Crystal record: LuNiZn4 (P-6m2)

This crystal was modelled from YNiZn4 (P-6m2; itself a constructed crystal) by replacing Y by Lu.

r2SCAN: meta-GGA DFT (our DFT code), gave the structure
PBEsol: plane-wave DFT (our DFT code), relaxed for itself

Computing times, on virtual CPUs of a shared AMD EPYC server
Method | k-points | One run
r2SCAN (our DFT code) | 8×8×9 | 61 s on 1 CPU
PBEsol (our DFT code) | 8×8×9 | 36 s on 1 CPU
OFR2 (VASP) | 8×8×9 | not given
SCAN (GPAW) | 8×8×9 | not given
HSE06 (our DFT code) | 7×7×7 | 2.2 min on 4 CPUs
HSE12s (our DFT code) | 7×7×7 | 2 min on 4 CPUs
One run is the wall time to compute the 6-atom cell from scratch, at fixed geometry with those k-points, plus any analysis of its bands, orbitals and charges, which differs between methods.

The properties listed below are for a state with no moment on Ni. The plasma energy is the unscreened one, from the bands' slopes on the Fermi surface, which was sampled on a fine grid of its own, and not on the k-mesh. It is not the plasmon's energy, which is shifted by transitions between bands. Among metals that have been measured, Drude fits to optical data mostly come within 10% of such values for simple and noble metals. They are up to about 40% lower for transition metals and their compounds, and lower still for strongly correlated ones. The mean over directions is a root mean square. The resistivity is only the part that phonons cause in a perfect, ordered crystal, by the Boltzmann equation with harmonic phonons and no thermal expansion. In tests, half of 74 compounds measured 1.1 to 2 times r2SCAN's value, or 1.2 to 2.1 times PBEsol's, in part from their defects. A quarter measured more, carbides often several times as much, and a few about a third less than was computed. The mean over directions is the inverse of the mean conductivity, and is near a polycrystal's value.

Hexagonal, P-6m2 (No. 187), with a = 5.053 Å, c = 4.149 Å
Ni 1c (1/3, 2/3, 0)
Zn 1e (2/3, 1/3, 0), 3k (0.0065, 0.5033, 1/2)
Lu 1a (0, 0, 0)

Property | Method and value
Formation energy (eV/atom) | r2SCAN gives −0.348, PBEsol gives −0.330
Volume per atom (Å³) | r2SCAN gives 15.29, PBEsol gives 15.06
Resistivity from phonons at 300 K (mean over directions), in μΩ cm | r2SCAN gives 24.1, PBEsol gives 23.7
Drude plasma energy (mean over directions), in eV | r2SCAN gives 4.86, PBEsol gives 4.82

It has no band gap in r2SCAN. It has none in HSE06 or HSE12s either.

At 0 K, r2SCAN finds no imaginary vibration in a supercell of 72 atoms.